Relaxed structures from a DFT study of the B20 CoSi(001) / 4 atomic planes of hcp Ru(0001) / B20 CoSi(001) junction

They can include metastable forms and reference structures, such as a clean host or a free molecule. Learned potentials proposed many of the starting structures, and made any amorphous part.

The stack (Co99Ru60Si99), relaxed in r2SCAN under constraints:
258
Lattice="9.7831 0 0 -0.125 9.7807 0 0 0 43" pbc="T T F"
Co 6.111 0.409 6.5
Si 0.419 0.754 6.546
Co 2.172 2.365 6.5
Si 6.264 2.711 6.546
Co 8.017 4.321 6.5
Si 2.326 4.667 6.546
Co 4.079 6.278 6.5
Si 8.171 6.623 6.546
Co 0.141 8.234 6.5
Si 4.232 8.579 6.546
Si 4.079 1.367 7.367
Co 8.21 1.793 7.416
Si 0.141 3.324 7.367
Co 4.272 3.749 7.416
Si 5.986 5.28 7.367
Co 0.334 5.705 7.416
Si 2.048 7.236 7.367
Co 6.179 7.661 7.416
Si 7.892 9.192 7.367
Co 2.24 9.618 7.416
Co 0.001 -0.001 8.694
Si 1.754 1.61 8.741
Co 5.846 1.955 8.694
Si 7.599 3.566 8.741
Co 1.908 3.911 8.694
Si 3.661 5.522 8.741
Co 7.752 5.867 8.694
Si 9.505 7.478 8.741
Co 3.814 7.824 8.694
Si 5.567 9.434 8.741
Co 3.746 0.571 9.61
Si 7.877 0.997 9.561
Co 9.591 2.527 9.61
Si 3.939 2.953 9.561
Co 5.653 4.484 9.61
Si 0.001 4.909 9.561
Co 1.714 6.44 9.61
Si 5.845 6.865 9.561
Co 7.559 8.396 9.61
Si 1.907 8.822 9.561
Co 6.111 0.404 10.902
Si 0.408 0.75 10.94
Co 2.171 2.358 10.886
Si 6.257 2.705 10.949
Co 8.015 4.31 10.889
Si 2.338 4.665 10.931
Co 4.083 6.276 10.891
Si 8.168 6.621 10.934
Co 0.136 8.235 10.898
Si 4.236 8.578 10.946
Si 0.135 3.325 11.743
Si 5.98 5.282 11.745
Si 4.075 1.37 11.765
Co 8.198 1.792 11.805
Co 4.269 3.736 11.799
Co 0.334 5.721 11.788
Si 2.046 7.24 11.752
Co 6.172 7.671 11.817
Si 7.883 9.187 11.773
Co 2.241 9.615 11.788
Co 1.895 3.931 13.048
Co 9.749 0.012 13.094
Si 1.74 1.605 13.097
Co 5.822 1.922 13.091
Co 7.737 5.867 13.051
Co 3.789 7.807 13.081
Si 7.566 3.536 13.188
Si 3.664 5.503 13.167
Si 9.487 7.469 13.172
Si 5.551 9.405 13.199
Co 9.581 2.535 13.945
Co 5.647 4.49 13.913
Si -0.021 4.903 13.884
Si 5.837 6.822 13.944
Si 1.89 8.839 13.926
Co 3.723 0.5 14.012
Si 7.819 1.019 13.966
Si 4.012 2.932 14.019
Co 1.739 6.452 13.977
Co 7.563 8.373 14.016
Co 2.122 2.472 15.118
Co 8.005 4.377 15.26
Co 4.069 6.31 15.319
Co 0.175 8.33 15.274
Co 6.075 0.375 15.356
Si 0.49 0.873 15.459
Si 2.409 4.703 15.613
Si 8.108 6.653 15.66
Si 4.141 8.643 15.7
Co 5.624 2.688 15.756
Co 0.333 5.767 15.924
Co 8.142 1.867 16.032
Si 0.232 3.457 16.036
Si 5.951 5.035 16.045
Co 6.16 7.623 16.038
Si 3.682 1.304 16.11
Si 2.048 7.316 16.074
Si 7.931 9.295 16.092
Ru 3.995 4.164 17.446
Ru 0.136 0.176 17.716
Ru 2.015 2.131 17.803
Ru 2.667 9.264 17.786
Ru 6.668 3.46 17.917
Ru 8.601 5.391 17.919
Ru 1.377 4.768 17.989
Ru 3.353 6.696 17.972
Ru 0.632 7.352 17.986
Ru 7.802 7.936 18.023
Ru 5.262 8.738 18.013
Ru 7.275 0.861 18.064
Ru 4.83 1.584 18.051
Ru 9.21 2.773 18.105
Ru 5.905 6.097 18.104
Ru 3.165 1.037 20.005
Ru 0.575 1.66 20.029
Ru 2.562 3.618 19.977
Ru 1.827 6.256 20.04
Ru 3.748 8.239 20.007
Ru 1.123 8.9 20.006
Ru 5.15 3.064 20.099
Ru 9.655 4.331 20.085
Ru 7.043 4.944 20.134
Ru 4.396 5.571 20.087
Ru 8.942 6.89 20.098
Ru 8.308 9.523 20.075
Ru 5.788 0.391 20.166
Ru 7.704 2.367 20.154
Ru 6.361 7.6 20.162
Ru 0.156 0.21 22.149
Ru 2.068 2.099 22.146
Ru 9.319 2.788 22.141
Ru 1.425 4.733 22.104
Ru 3.319 6.723 22.148
Ru 0.708 7.336 22.103
Ru 2.635 9.282 22.075
Ru 7.33 0.82 22.205
Ru 4.696 1.522 22.206
Ru 4 4.061 22.189
Ru 8.538 5.4 22.237
Ru 5.934 6.047 22.245
Ru 7.89 8.023 22.222
Ru 5.244 8.66 22.244
Ru 6.618 3.482 22.273
Ru 3.194 0.942 24.145
Ru 1.157 8.844 24.132
Ru 7.816 2.383 24.192
Ru 2.443 3.618 24.224
Ru -0.051 4.32 24.226
Ru 4.341 5.571 24.209
Ru 1.837 6.251 24.231
Ru 5.825 0.405 24.288
Ru 9.046 6.98 24.305
Ru 3.718 8.207 24.305
Ru 6.429 7.625 24.362
Ru 8.289 9.546 24.352
Ru 5.148 2.986 24.496
Ru 7.051 4.948 24.475
Ru 0.604 1.702 24.669
Si 1.285 0.006 26.286
Co 3.007 1.667 26.325
Si 6.984 1.826 26.279
Co 8.806 3.384 26.299
Si 3.361 3.95 26.317
Si 9.01 5.696 26.256
Co 1.006 7.407 26.267
Si 5.076 7.8 26.318
Co 5.093 5.422 26.392
Co 6.78 9.304 26.389
Si 2.995 6.423 26.657
Si 8.771 8.314 26.702
Si 4.898 0.528 26.881
Si 0.984 2.528 26.977
Si 6.893 4.335 27.02
Co 1.267 4.894 27.032
Co 9.031 0.928 27.104
Co 7.097 6.797 27.125
Co 3.087 8.787 27.099
Co 5.145 2.876 27.231
Si 2.595 0.766 28.439
Co 6.652 1.052 28.437
Co 2.734 3.094 28.417
Co 8.604 4.988 28.417
Si 0.57 6.604 28.404
Co 4.622 6.952 28.412
Co 0.69 8.911 28.356
Si 8.422 2.659 28.467
Si 4.507 4.665 28.503
Si 6.397 8.52 28.485
Si 8.708 0.091 29.225
Si 0.833 4.061 29.228
Si 6.681 5.982 29.24
Si 2.724 7.937 29.218
Co 0.644 1.646 29.299
Si 4.767 2.058 29.297
Co 2.55 5.558 29.335
Co 8.419 7.491 29.318
Co 4.442 9.465 29.331
Co 6.505 3.587 29.353
Co 2.992 1.492 30.605
Co 8.861 3.448 30.592
Co 4.919 5.412 30.618
Si 9.008 5.749 30.644
Co 0.975 7.364 30.582
Si 5.055 7.704 30.643
Co 6.821 9.307 30.603
Si 1.121 9.658 30.624
Si 7.101 1.822 30.653
Si 3.156 3.799 30.655
Si 4.903 0.486 31.464
Co 9.043 0.912 31.502
Si 0.969 2.447 31.453
Co 5.1 2.871 31.516
Si 6.819 4.405 31.469
Co 1.16 4.833 31.512
Si 2.871 6.367 31.46
Co 7.006 6.785 31.508
Si 8.727 8.312 31.452
Co 3.057 8.742 31.505
Si 2.584 0.737 32.838
Co 6.676 1.082 32.792
Si 8.429 2.693 32.838
Co 2.738 3.038 32.792
Si 4.491 4.649 32.838
Co 8.583 4.994 32.792
Si 0.553 6.605 32.838
Co 4.645 6.951 32.792
Si 6.398 8.561 32.838
Co 0.706 8.907 32.792
Si 8.707 0.124 33.658
Co 0.638 1.654 33.708
Si 4.769 2.08 33.658
Co 6.483 3.611 33.708
Si 0.831 4.036 33.658
Co 2.545 5.567 33.708
Si 6.676 5.992 33.658
Co 8.39 7.523 33.708
Si 2.738 7.948 33.658
Co 4.452 9.479 33.708
Co 3.003 1.492 34.986
Si 7.095 1.838 35.032
Co 8.848 3.448 34.986
Si 3.156 3.794 35.032
Co 4.909 5.405 34.986
Si 9.001 5.75 35.032
Co 0.971 7.361 34.986
Si 5.063 7.706 35.032
Co 6.816 9.317 34.986
Si 1.125 9.662 35.032
Si 4.91 0.494 35.853
Co 9.041 0.92 35.902
Si 0.971 2.45 35.853
Co 5.102 2.876 35.902
Si 6.816 4.407 35.853
Co 1.164 4.832 35.902
Si 2.878 6.363 35.853
Co 7.009 6.788 35.902
Si 8.723 8.319 35.853
Co 3.071 8.745 35.902

The stack (Co99Ru60Si99), relaxed in r2SCAN under constraints:
258
Lattice="9.7831 0 0 -0.125 9.7807 0 0 0 43" pbc="T T F"
Co 6.111 0.409 6.5
Si 0.419 0.754 6.546
Co 2.172 2.365 6.5
Si 6.264 2.711 6.546
Co 8.017 4.321 6.5
Si 2.326 4.667 6.546
Co 4.079 6.278 6.5
Si 8.171 6.623 6.546
Co 0.141 8.234 6.5
Si 4.232 8.579 6.546
Si 4.079 1.367 7.367
Co 8.21 1.793 7.416
Si 0.141 3.324 7.367
Co 4.272 3.749 7.416
Si 5.986 5.28 7.367
Co 0.334 5.705 7.416
Si 2.048 7.236 7.367
Co 6.179 7.661 7.416
Si 7.892 9.192 7.367
Co 2.24 9.618 7.416
Co 0.001 -0.001 8.694
Si 1.754 1.61 8.741
Co 5.846 1.955 8.694
Si 7.599 3.566 8.741
Co 1.908 3.911 8.694
Si 3.661 5.522 8.741
Co 7.752 5.867 8.694
Si 9.505 7.478 8.741
Co 3.814 7.824 8.694
Si 5.567 9.434 8.741
Co 3.746 0.571 9.61
Si 7.877 0.997 9.561
Co 9.591 2.527 9.61
Si 3.939 2.953 9.561
Co 5.653 4.484 9.61
Si 0.001 4.909 9.561
Co 1.714 6.44 9.61
Si 5.845 6.865 9.561
Co 7.559 8.396 9.61
Si 1.907 8.822 9.561
Co 6.11 0.407 10.889
Si 0.421 0.753 10.936
Co 2.175 2.362 10.898
Si 6.264 2.708 10.947
Co 8.018 4.311 10.894
Si 2.321 4.665 10.947
Co 4.079 6.275 10.893
Si 8.171 6.617 10.935
Co 0.147 8.223 10.887
Si 4.235 8.578 10.94
Si 7.895 9.202 11.73
Si 4.079 1.366 11.76
Co 8.201 1.797 11.818
Si 0.132 3.318 11.758
Co 4.266 3.761 11.81
Si 5.975 5.28 11.759
Co 0.33 5.707 11.796
Si 2.047 7.235 11.755
Co 6.178 7.669 11.786
Co 2.24 9.629 11.8
Co 5.819 1.945 13.074
Co 1.865 3.91 13.086
Co 7.715 5.854 13.051
Co 3.811 7.829 13.07
Co 9.637 9.766 13.055
Si 1.743 1.593 13.173
Si 7.574 3.544 13.202
Si 3.656 5.521 13.172
Si 9.463 7.438 13.18
Si 5.578 9.43 13.185
Si 3.922 2.948 13.921
Si 9.702 4.914 13.925
Co 7.542 8.387 13.919
Si 1.908 8.815 13.908
Co 3.784 0.567 14.019
Si 7.891 0.938 13.969
Co 9.59 2.517 13.981
Co 5.667 4.493 14.011
Co 1.719 6.429 13.972
Si 5.881 6.902 13.951
Co 0.129 8.284 15.232
Co 6.152 0.455 15.33
Co 2.147 2.389 15.283
Co 4.096 6.429 15.264
Co 7.948 4.322 15.366
Si 0.319 0.708 15.607
Si 2.212 4.81 15.566
Si 6.222 2.806 15.718
Si 4.4 8.673 15.716
Co 8.25 1.835 16.021
Co 4.165 3.878 15.966
Co 0.194 5.812 15.951
Co 2.236 9.638 15.997
Si 4.142 1.484 16.113
Si 0.197 3.374 16.054
Si 5.922 5.464 16.078
Si 2.031 7.351 16.059
Si 7.658 8.261 16.097
Ru 5.979 7.54 17.725
Ru 2.209 3.693 17.846
Ru 4.104 5.596 17.935
Ru 8.692 6.924 17.927
Ru 3.385 8.248 17.91
Ru 0.764 8.928 17.919
Ru 7.974 9.711 17.936
Ru 5.469 0.405 17.964
Ru 0.198 1.735 17.979
Ru 9.339 4.442 18.041
Ru 2.804 1.104 18.066
Ru 7.329 2.365 18.099
Ru 4.844 3.01 18.102
Ru 6.813 4.938 18.107
Ru 1.434 6.259 18.084
Ru 5.584 6.108 20.036
Ru 7.504 8.058 20.04
Ru 4.916 8.672 20.036
Ru 9.589 0.23 20.072
Ru 6.949 0.88 20.12
Ru 4.332 1.483 20.111
Ru 1.717 2.214 20.094
Ru 8.868 2.843 20.143
Ru 3.645 4.119 20.083
Ru 1.046 4.761 20.139
Ru 3.003 6.736 20.086
Ru 0.334 7.429 20.061
Ru 2.283 9.33 20.077
Ru 6.291 3.495 20.201
Ru 8.23 5.48 20.168
Ru 6.025 7.591 22.141
Ru 5.456 0.404 22.247
Ru 2.794 1.06 22.175
Ru 0.211 1.79 22.185
Ru 4.728 3.003 22.183
Ru 2.156 3.71 22.2
Ru 4.104 5.623 22.161
Ru 1.439 6.343 22.166
Ru 8.637 7.007 22.214
Ru 3.391 8.273 22.151
Ru 0.804 8.905 22.202
Ru 7.924 9.588 22.21
Ru 7.396 2.385 22.303
Ru 9.292 4.339 22.251
Ru 6.721 5.042 22.255
Ru 9.653 0.289 24.201
Ru 4.285 1.493 24.25
Ru 6.163 3.517 24.24
Ru 2.941 6.697 24.175
Ru 4.884 8.621 24.201
Ru 1.737 2.214 24.255
Ru 3.652 4.182 24.3
Ru 1.083 4.849 24.297
Ru 5.539 6.135 24.308
Ru 7.47 8.085 24.279
Ru 8.245 5.516 24.362
Ru 0.338 7.434 24.351
Ru 6.927 0.876 24.52
Ru 8.895 2.854 24.59
Ru 2.256 9.385 24.7
Co 0.759 1.28 26.32
Si 0.965 3.602 26.295
Co 2.737 5.282 26.326
Si 6.829 5.613 26.306
Si 2.891 7.674 26.314
Si 8.588 9.484 26.26
Si 5.062 1.831 26.39
Co 6.808 3.255 26.44
Co 8.521 7.169 26.372
Co 4.602 9.332 26.364
Si 4.72 4.283 26.75
Si 0.721 6.199 26.73
Si 6.508 8.173 26.818
Si 2.711 0.41 27.027
Si 8.625 2.202 27.056
Co 2.977 2.772 27.094
Co 8.826 4.675 27.149
Co 4.828 6.66 27.096
Co 0.849 8.591 27.112
Co 6.88 0.739 27.261
Co 6.359 4.82 28.434
Co 2.427 6.798 28.385
Co 8.254 8.703 28.437
Si 0.369 0.534 28.486
Co 4.462 0.959 28.464
Si 6.241 2.523 28.548
Co 0.55 2.866 28.451
Si 2.296 4.487 28.451
Si 8.122 6.402 28.488
Si 4.209 8.413 28.467
Si 4.459 5.816 29.237
Si 0.526 7.75 29.239
Si 2.562 1.935 29.268
Si 8.412 3.86 29.268
Co 0.362 5.371 29.347
Co 2.246 9.299 29.327
Si 6.379 9.7 29.321
Co 8.24 1.457 29.381
Co 4.284 3.437 29.364
Co 6.179 7.333 29.353
Co 0.808 1.32 30.62
Co 6.653 3.285 30.649
Co 2.709 5.242 30.613
Co 8.553 7.182 30.619
Co 4.6 9.144 30.633
Si 4.889 1.672 30.687
Si 0.956 3.626 30.674
Si 6.789 5.577 30.667
Si 2.854 7.533 30.652
Si 8.707 9.473 30.673
Si 2.701 0.319 31.48
Co 6.834 0.742 31.542
Si 8.553 2.278 31.497
Co 2.893 2.707 31.539
Si 4.604 4.243 31.488
Co 8.738 4.661 31.535
Si 0.674 6.19 31.478
Co 4.792 6.616 31.532
Si 6.512 8.137 31.488
Co 0.865 8.567 31.527
Co 4.471 0.912 32.819
Co 0.532 2.868 32.819
Co 6.377 4.824 32.819
Co 2.439 6.78 32.819
Co 8.284 8.737 32.819
Si 0.379 0.567 32.865
Si 6.224 2.523 32.865
Si 2.285 4.479 32.865
Si 8.13 6.435 32.865
Si 4.192 8.391 32.865
Co 8.216 1.484 33.734
Si 2.564 1.91 33.685
Co 4.278 3.44 33.734
Si 8.408 3.866 33.685
Co 0.339 5.397 33.734
Si 4.47 5.822 33.685
Co 6.184 7.353 33.734
Si 0.532 7.778 33.685
Co 2.246 9.309 33.734
Si 6.377 9.734 33.685
Co 0.797 1.322 35.013
Co 6.642 3.278 35.013
Co 2.704 5.234 35.013
Co 8.549 7.191 35.013
Co 4.61 9.147 35.013
Si 4.889 1.667 35.059
Si 0.951 3.623 35.059
Si 6.796 5.58 35.059
Si 2.857 7.536 35.059
Si 8.702 9.492 35.059
Si 2.704 0.324 35.879
Co 6.835 0.75 35.929
Si 8.549 2.28 35.879
Co 2.897 2.706 35.929
Si 4.611 4.236 35.879
Co 8.742 4.662 35.929
Si 0.672 6.193 35.879
Co 4.803 6.618 35.929
Si 6.517 8.149 35.879
Co 0.865 8.574 35.929

The stack (Co100Ru60Si100, net moment 6.7 μB), relaxed in r2SCAN under constraints:
260
Lattice="9.7831 0 0 -0.125 9.7807 0 0 0 43" pbc="T T F"
Co 6.111 0.409 6.5
Si 0.419 0.754 6.546
Co 2.172 2.365 6.5
Si 6.264 2.711 6.546
Co 8.017 4.321 6.5
Si 2.326 4.667 6.546
Co 4.079 6.278 6.5
Si 8.171 6.623 6.546
Co 0.141 8.234 6.5
Si 4.232 8.579 6.546
Si 4.079 1.367 7.367
Co 8.21 1.793 7.416
Si 0.141 3.324 7.367
Co 4.272 3.749 7.416
Si 5.986 5.28 7.367
Co 0.334 5.705 7.416
Si 2.048 7.236 7.367
Co 6.179 7.661 7.416
Si 7.892 9.192 7.367
Co 2.24 9.618 7.416
Co 0.001 -0.001 8.694
Si 1.754 1.61 8.741
Co 5.846 1.955 8.694
Si 7.599 3.566 8.741
Co 1.908 3.911 8.694
Si 3.661 5.522 8.741
Co 7.752 5.867 8.694
Si 9.505 7.478 8.741
Co 3.814 7.824 8.694
Si 5.567 9.434 8.741
Co 3.746 0.571 9.61
Si 7.877 0.997 9.561
Co 9.591 2.527 9.61
Si 3.939 2.953 9.561
Co 5.653 4.484 9.61
Si 0.001 4.909 9.561
Co 1.714 6.44 9.61
Si 5.845 6.865 9.561
Co 7.559 8.396 9.61
Si 1.907 8.822 9.561
Co 6.124 0.403 10.897
Si 0.422 0.752 10.95
Co 2.176 2.373 10.899
Si 6.282 2.717 10.929
Co 8.033 4.327 10.898
Co 4.08 6.271 10.905
Co 0.142 8.225 10.905
Si 4.229 8.577 10.942
Si 2.327 4.673 10.951
Si 8.182 6.625 10.955
Si 4.074 1.373 11.742
Co 8.211 1.797 11.81
Si 0.14 3.323 11.761
Co 4.285 3.773 11.829
Si 5.999 5.279 11.755
Si 2.04 7.241 11.766
Co 6.181 7.661 11.814
Si 7.903 9.183 11.771
Co 2.237 9.629 11.818
Co 0.344 5.72 11.852
Co 5.822 1.974 13.037
Co 1.868 3.928 13.085
Co 7.736 5.855 13.092
Co 3.769 7.823 13.091
Si 5.559 9.434 13.117
Co -0.123 9.763 13.109
Si 1.76 1.62 13.171
Si 7.613 3.562 13.168
Si 3.64 5.515 13.176
Si 9.501 7.469 13.215
Si 7.886 0.979 13.925
Si 5.837 6.848 13.933
Co 3.767 0.614 13.972
Co 9.601 2.527 14.01
Si 3.952 2.974 13.962
Co 5.706 4.468 14.008
Si 0 4.918 14.002
Co 7.564 8.351 14.017
Si 1.885 8.851 13.978
Co 1.722 6.438 14.058
Co 6.088 0.524 15.178
Co 2.182 2.464 15.291
Co 8.011 4.379 15.335
Co 4.037 6.349 15.265
Co 0.118 8.26 15.4
Si 4.161 8.679 15.373
Si 0.436 0.777 15.471
Si 6.319 2.777 15.69
Si 2.322 4.767 15.757
Si 8.097 6.686 15.831
Co 4.309 3.825 16.048
Co 6.019 7.745 16.04
Si 4.217 1.509 16.137
Co 8.27 1.705 16.1
Si 0.203 3.331 16.133
Si 6.008 5.378 16.142
Co 0.344 5.717 16.138
Si 7.712 9.214 16.119
Co 2.275 9.716 16.114
Si 2.105 7.387 16.198
Ru 0.819 1.635 17.814
Ru 6.055 0.347 17.899
Ru 4.026 8.167 17.891
Ru 2.814 3.573 18.087
Ru 7.338 4.913 18.147
Ru 4.649 5.505 18.111
Ru 3.406 0.951 18.241
Ru 5.375 2.951 18.16
Ru 2.028 6.115 18.153
Ru 9.225 6.871 18.177
Ru 6.71 7.54 18.246
Ru 1.36 8.808 18.18
Ru 8.639 9.504 18.192
Ru 7.982 2.399 18.293
Ru 0.106 4.292 18.273
Ru 3.892 2.498 20.242
Ru 1.262 3.118 20.243
Ru 5.821 4.461 20.231
Ru 3.198 5.078 20.233
Ru 5.132 7.065 20.212
Ru 2.543 7.706 20.184
Ru 4.478 9.629 20.161
Ru 1.886 0.535 20.273
Ru 9.132 1.243 20.258
Ru 6.489 1.829 20.256
Ru 0.57 5.798 20.3
Ru 7.753 6.414 20.31
Ru 9.653 8.365 20.302
Ru 7.069 9.055 20.253
Ru 8.426 3.847 20.351
Ru 3.47 0.935 22.261
Ru 2.762 3.54 22.345
Ru 0.241 4.255 22.337
Ru 2.119 6.202 22.302
Ru 4.026 8.161 22.308
Ru 1.419 8.768 22.31
Ru 6.077 0.326 22.387
Ru 0.845 1.676 22.354
Ru 8 2.281 22.37
Ru 5.403 2.954 22.366
Ru 7.3 4.941 22.449
Ru 4.713 5.516 22.35
Ru 9.235 6.863 22.429
Ru 6.64 7.505 22.406
Ru 8.574 9.484 22.387
Ru 1.986 0.519 24.319
Ru 3.902 2.394 24.331
Ru 6.521 1.847 24.45
Ru 8.517 3.844 24.364
Ru 3.157 5.07 24.39
Ru 0.653 5.781 24.426
Ru 5.058 7.019 24.369
Ru 2.542 7.702 24.432
Ru 9.104 1.218 24.516
Ru -0.034 8.449 24.482
Ru 7.123 9.074 24.53
Ru 4.423 9.651 24.486
Ru 5.843 4.423 24.693
Ru 7.758 6.403 24.696
Ru 1.299 3.168 24.868
Si 7.643 3.315 26.44
Si 9.687 7.165 26.431
Si 1.978 1.473 26.458
Co 3.682 3.147 26.51
Co 9.467 4.859 26.489
Si 4.037 5.427 26.49
Co 1.688 8.88 26.464
Si 5.77 9.274 26.489
Co 7.585 1.011 26.568
Co 5.771 6.896 26.578
Si 9.567 0.001 26.827
Si 3.692 7.906 26.775
Si 5.572 2.012 27.017
Si 1.659 4.018 27.148
Si 7.566 5.812 27.215
Co 1.961 6.382 27.239
Co 3.9 0.482 27.303
Co 9.7 2.415 27.296
Co 7.776 8.272 27.322
Co 5.813 4.356 27.435
Co 1.469 0.623 28.531
Si 3.26 2.245 28.613
Co 7.307 2.532 28.619
Co 3.379 4.573 28.612
Co 9.268 6.48 28.61
Si 1.233 8.089 28.593
Co 5.28 8.442 28.598
Si 7.192 0.217 28.659
Si 9.088 4.15 28.655
Si 5.168 6.151 28.689
Si 9.372 1.57 29.423
Si 1.491 5.553 29.429
Si 7.344 7.463 29.436
Si 3.385 9.412 29.411
Co 5.242 1.152 29.524
Co 1.318 3.115 29.487
Si 5.434 3.541 29.493
Co 7.168 5.058 29.543
Co 3.22 7.031 29.537
Co 9.083 8.965 29.514
Co 7.601 1.016 30.779
Si 1.901 1.354 30.82
Co 3.652 2.974 30.773
Co 9.524 4.928 30.783
Co 5.58 6.896 30.804
Si 9.669 7.229 30.849
Co 1.638 8.852 30.769
Si 5.715 9.18 30.844
Si 7.764 3.308 30.854
Si 3.815 5.282 30.861
Si 9.509 0.012 31.654
Co 3.843 0.453 31.698
Si 5.566 1.97 31.662
Co 9.703 2.391 31.699
Si 1.627 3.931 31.653
Co 5.757 4.346 31.717
Si 7.479 5.887 31.667
Co 1.82 6.314 31.715
Si 3.532 7.851 31.661
Co 7.663 8.268 31.704
Si 7.182 0.256 33.043
Co 1.49 0.601 32.997
Si 3.243 2.212 33.043
Co 7.335 2.558 32.997
Si 9.088 4.168 33.043
Co 3.397 4.514 32.997
Si 5.15 6.125 33.043
Co 9.242 6.47 32.997
Si 1.212 8.081 33.043
Co 5.303 8.426 32.997
Co 5.235 1.174 33.913
Si 9.366 1.599 33.863
Co 1.297 3.13 33.913
Si 5.428 3.556 33.863
Co 7.142 5.086 33.913
Si 1.49 5.512 33.863
Co 3.204 7.042 33.913
Si 7.335 7.468 33.863
Co 9.049 8.998 33.913
Si 3.397 9.424 33.863
Co 7.6 1.012 35.191
Si 1.909 1.357 35.237
Co 3.662 2.968 35.191
Si 7.753 3.313 35.237
Co 9.506 4.924 35.191
Si 3.815 5.269 35.237
Co 5.568 6.88 35.191
Si 9.66 7.225 35.237
Co 1.63 8.836 35.191
Si 5.722 9.181 35.237
Si 9.507 0.014 36.058
Co 3.855 0.439 36.107
Si 5.569 1.97 36.058
Co 9.7 2.395 36.107
Si 1.63 3.926 36.058
Co 5.761 4.352 36.107
Si 7.475 5.882 36.058
Co 1.823 6.308 36.107
Si 3.537 7.838 36.058
Co 7.668 8.264 36.107
